Relaxed structures from a DFT study of Cu on Ti's site in TiO2 (I41/amd)

They can include metastable forms, forms that only their symmetry keeps from distorting, and reference structures, such as a clean host or a free molecule. Many lattices were held, and may come from another functional. Learned potentials proposed many of the starting structures, and made any amorphous part.

A supercell with the defect (1 Cu, 108 O and 53 Ti atoms, charge +1, net moment 4 μB), relaxed in HSE06:
162
Lattice="-3.7775 7.5551 9.5809 -7.5551 3.7775 -9.5809 -13.2214 -1.8888 4.7904" pbc="T T T"
O -15.11 2.837 -6.401
O -11.33 2.833 -6.414
O -7.554 2.775 -6.408
Ti -13.209 2.83 -5.99
Ti -9.434 2.835 -6.025
Ti -5.671 2.829 -6.017
O -13.211 4.723 -5.574
O -9.422 4.724 -5.579
O -16.975 2.836 -4.015
O -13.226 2.832 -4.016
O -9.429 2.837 -4.025
O -5.676 2.833 -4.02
O -9.449 6.606 -4.011
Ti -16.992 4.717 -3.596
Ti -13.219 4.719 -3.599
Ti -9.438 4.72 -3.591
O -15.113 4.728 -3.18
O -11.331 4.703 -3.182
O -7.553 4.726 -3.173
O -17.003 0.943 -1.621
O -13.221 0.93 -1.609
O -9.441 0.945 -1.618
O -5.665 0.946 -1.617
O -1.874 0.89 -1.582
O -17.003 4.728 -1.62
O -13.222 4.699 -1.623
O -9.444 4.693 -1.622
O -5.667 4.714 -1.613
O -20.776 4.812 -1.588
O -13.202 8.547 -1.6
O -9.463 8.548 -1.599
Ti -11.341 0.924 -1.2
Ti -7.561 0.942 -1.192
Ti -3.799 0.943 -1.184
Ti -15.117 0.956 -1.209
Ti -11.333 4.646 -1.209
Ti -18.869 4.711 -1.175
Ti -15.103 4.726 -1.202
Ti -7.555 4.717 -1.195
Ti -11.334 8.331 -1.196
O -18.905 2.833 -0.784
O -15.113 2.832 -0.784
O -11.335 2.812 -0.781
O -7.551 2.829 -0.774
O -3.761 2.832 -0.782
O -18.869 6.616 -0.775
O -15.088 6.609 -0.787
O -11.33 6.558 -0.815
O -7.575 6.607 -0.783
O -11.332 10.443 -0.817
O -11.331 8.445 0.732
O -11.314 0.947 0.788
O -7.558 0.945 0.784
O -3.806 0.948 0.775
O -15.129 0.952 0.782
O -18.887 4.718 0.777
O -15.122 4.721 0.771
O -11.331 4.708 0.77
O -7.547 4.719 0.778
O -15.118 8.492 0.777
Ti -18.894 2.818 1.196
Ti -15.129 2.828 1.192
Ti -11.316 2.833 1.215
Ti -7.549 2.832 1.199
Ti -3.78 2.83 1.196
Ti -22.675 6.626 1.198
Ti -18.895 6.613 1.197
Ti -15.122 6.604 1.193
Ti -11.324 6.604 1.24
Ti -7.552 6.606 1.195
Cu -11.33 10.327 1.216
Ti -15.083 10.381 1.187
O -17.003 2.834 1.617
O -13.225 2.841 1.627
O -9.439 2.84 1.624
O -5.663 2.838 1.62
O -20.79 6.601 1.622
O -17.007 6.611 1.615
O -13.23 6.6 1.621
O -9.434 6.593 1.622
O -13.24 10.412 1.596
O -11.35 -0.997 3.207
O -15.112 2.844 3.177
O -11.334 2.842 3.178
O -7.551 2.83 3.183
O -3.769 2.843 3.173
O -18.894 6.606 3.176
O -15.12 6.608 3.173
O -11.331 6.62 3.169
O -7.548 6.606 3.178
Ti -13.227 -0.766 3.456
Ti -9.421 -0.948 3.609
Ti -17.006 2.835 3.597
Ti -9.44 2.838 3.603
Ti -5.672 2.829 3.599
Ti -1.906 2.816 3.614
Ti -13.233 2.912 3.563
Ti -20.778 6.608 3.595
Ti -17.01 6.614 3.593
Ti -13.243 6.645 3.574
Ti -9.423 6.613 3.6
Ti -5.66 6.604 3.589
O -9.459 0.945 4.008
O -17.005 4.721 4.015
O -13.222 4.742 4.014
O -9.438 4.722 4.02
O -5.663 4.726 4.018
O -20.767 8.496 4.01
O -17.001 8.498 4.009
O -13.244 8.502 4.004
O -9.426 8.494 4.012
O -13.225 0.974 4.053
O -16.982 2.83 5.573
O -9.459 2.832 5.577
O -5.669 2.831 5.571
O -13.221 2.888 5.596
O -20.768 6.602 5.569
O -17.001 6.612 5.568
O -13.222 6.632 5.572
O -9.432 6.613 5.575
O -5.64 6.616 5.578
O -13.219 -0.943 5.726
Ti -16.997 4.727 5.983
Ti -9.435 4.725 5.994
Ti -5.655 4.726 5.986
Ti -13.211 4.805 6.02
Ti -20.8 8.49 5.98
Ti -17.013 8.5 5.988
Ti -13.231 8.534 5.992
Ti -9.465 8.506 5.982
Ti -13.218 1.122 6.074
O -15.094 0.893 6.4
O -11.348 0.895 6.399
O -18.883 4.716 6.409
O -15.11 4.74 6.417
O -11.327 4.746 6.416
O -7.544 4.716 6.413
O -3.778 4.677 6.396
O -22.644 8.518 6.391
O -18.882 8.499 6.412
O -15.11 8.507 6.412
O -11.33 8.503 6.404
O -7.549 8.513 6.412
O -16.999 4.732 7.969
O -13.219 4.735 7.973
O -9.436 4.719 7.971
Ti -15.121 4.706 8.382
Ti -11.323 4.719 8.394
Ti -7.553 4.724 8.386
O -15.122 2.843 8.809
O -18.904 6.611 8.811
O -15.095 6.608 8.816
O -11.319 6.612 8.81
O -7.561 6.609 8.8
O -15.138 4.728 10.374
O -11.349 4.723 10.369
Ti -18.937 6.61 10.751
Ti -15.055 6.614 10.768
Ti -11.301 6.613 10.781
O -13.227 6.618 11.207
O -9.45 6.605 11.198
O -17.002 6.719 11.184

A supercell with the defect (1 Cu, 108 O and 53 Ti atoms, charge +1, net moment 2 μB), relaxed in HSE06:
162
Lattice="-3.7775 7.5551 9.5809 -7.5551 3.7775 -9.5809 -13.2214 -1.8888 4.7904" pbc="T T T"
O -11.289 2.834 -6.485
O -15.108 2.834 -6.398
O -7.599 2.834 -6.408
Ti -13.237 2.833 -5.966
Ti -5.65 2.834 -6.01
Ti -9.464 2.841 -5.89
O -13.199 4.716 -5.579
O -9.46 4.734 -5.582
O -16.992 2.838 -4.006
O -13.222 2.831 -4.026
O -9.435 2.834 -4.031
O -5.688 2.833 -4.015
O -9.438 6.613 -4.001
Ti -16.995 4.731 -3.588
Ti -13.217 4.734 -3.591
Ti -9.44 4.77 -3.581
O -15.107 4.725 -3.176
O -11.331 4.706 -3.184
O -7.556 4.726 -3.177
O -17.004 0.942 -1.61
O -13.222 0.933 -1.615
O -9.445 0.93 -1.62
O -1.876 0.886 -1.601
O -5.668 0.961 -1.614
O -20.776 4.717 -1.609
O -16.992 4.722 -1.61
O -13.219 4.702 -1.619
O -9.443 4.705 -1.623
O -5.669 4.715 -1.613
O -9.458 8.544 -1.597
O -13.202 8.558 -1.601
Ti -11.332 0.927 -1.193
Ti -7.546 0.949 -1.197
Ti -15.108 0.951 -1.197
Ti -3.77 0.95 -1.21
Ti -18.878 4.72 -1.191
Ti -15.107 4.721 -1.198
Ti -11.333 4.652 -1.2
Ti -7.552 4.717 -1.196
Ti -11.331 8.344 -1.196
O -11.266 10.389 -0.911
O -18.889 2.832 -0.782
O -15.105 2.833 -0.779
O -11.329 2.809 -0.784
O -7.561 2.83 -0.78
O -3.766 2.827 -0.775
O -18.887 6.609 -0.776
O -15.091 6.617 -0.778
O -11.328 6.556 -0.809
O -7.574 6.609 -0.782
O -11.356 8.438 0.736
O -15.121 0.949 0.783
O -11.325 0.941 0.786
O -7.573 0.942 0.779
O -3.724 0.93 0.789
O -18.886 4.722 0.783
O -15.126 4.726 0.779
O -11.329 4.703 0.771
O -7.546 4.718 0.779
O -15.058 8.516 0.789
Ti -15.271 10.386 1.145
Ti -18.89 2.824 1.192
Ti -15.114 2.828 1.199
Ti -11.33 2.839 1.217
Ti -7.557 2.829 1.2
Ti -3.774 2.839 1.2
Ti -22.671 6.638 1.201
Ti -18.894 6.606 1.197
Ti -15.109 6.6 1.197
Ti -11.328 6.618 1.231
Ti -7.556 6.604 1.198
Cu -11.263 10.385 1.24
O -13.157 10.387 1.38
O -17.005 2.827 1.615
O -13.226 2.846 1.616
O -9.441 2.836 1.622
O -5.663 2.811 1.614
O -20.786 6.606 1.626
O -17.002 6.634 1.61
O -13.229 6.589 1.625
O -9.437 6.6 1.622
O -11.352 -0.983 3.198
O -7.553 2.83 3.178
O -3.781 2.846 3.182
O -15.116 2.85 3.176
O -11.333 2.854 3.177
O -18.89 6.608 3.177
O -15.117 6.602 3.177
O -11.332 6.616 3.177
O -7.551 6.614 3.181
Ti -9.448 -0.939 3.622
Ti -13.226 -0.788 3.602
Ti -17.006 2.838 3.591
Ti -9.443 2.843 3.597
Ti -5.671 2.832 3.592
Ti -1.903 2.843 3.593
Ti -13.231 2.902 3.588
Ti -20.772 6.607 3.598
Ti -17.002 6.612 3.588
Ti -13.234 6.626 3.588
Ti -9.432 6.617 3.6
Ti -5.665 6.613 3.588
O -9.459 0.947 4.011
O -13.222 1 3.99
O -17.004 4.722 4.01
O -13.223 4.741 4.016
O -9.437 4.725 4.017
O -5.668 4.723 4.014
O -20.77 8.5 4.019
O -16.984 8.502 4.004
O -13.241 8.494 4
O -9.447 8.502 4.01
O -13.249 -0.886 5.531
O -17.007 2.832 5.571
O -9.438 2.837 5.574
O -5.677 2.828 5.571
O -13.219 2.852 5.573
O -20.764 6.605 5.573
O -17.005 6.613 5.569
O -13.224 6.614 5.58
O -9.428 6.616 5.577
O -5.647 6.613 5.573
Ti -13.216 0.933 6.027
Ti -17.001 4.72 5.986
Ti -13.215 4.699 6.012
Ti -9.438 4.725 5.993
Ti -5.648 4.731 5.979
Ti -13.223 8.45 6.004
Ti -20.777 8.491 5.981
Ti -16.999 8.488 5.992
Ti -9.45 8.508 5.987
O -15.116 0.974 6.419
O -11.326 0.957 6.413
O -18.887 4.719 6.408
O -15.114 4.726 6.41
O -11.326 4.734 6.41
O -7.542 4.717 6.415
O -3.777 4.661 6.387
O -22.654 8.497 6.421
O -18.889 8.506 6.409
O -15.112 8.504 6.406
O -11.333 8.498 6.403
O -7.547 8.52 6.412
O -16.999 4.721 7.966
O -13.221 4.715 7.969
O -9.441 4.702 7.973
Ti -15.116 4.72 8.377
Ti -11.322 4.718 8.386
Ti -7.543 4.721 8.37
O -15.105 2.839 8.811
O -18.888 6.612 8.805
O -15.109 6.604 8.809
O -11.336 6.609 8.804
O -7.636 6.613 8.773
O -15.139 4.725 10.371
O -11.36 4.723 10.365
Ti -18.886 6.608 10.769
Ti -15.145 6.617 10.782
Ti -11.411 6.607 10.768
O -13.242 6.615 11.213
O -9.482 6.61 11.174
O -17.004 6.677 11.182
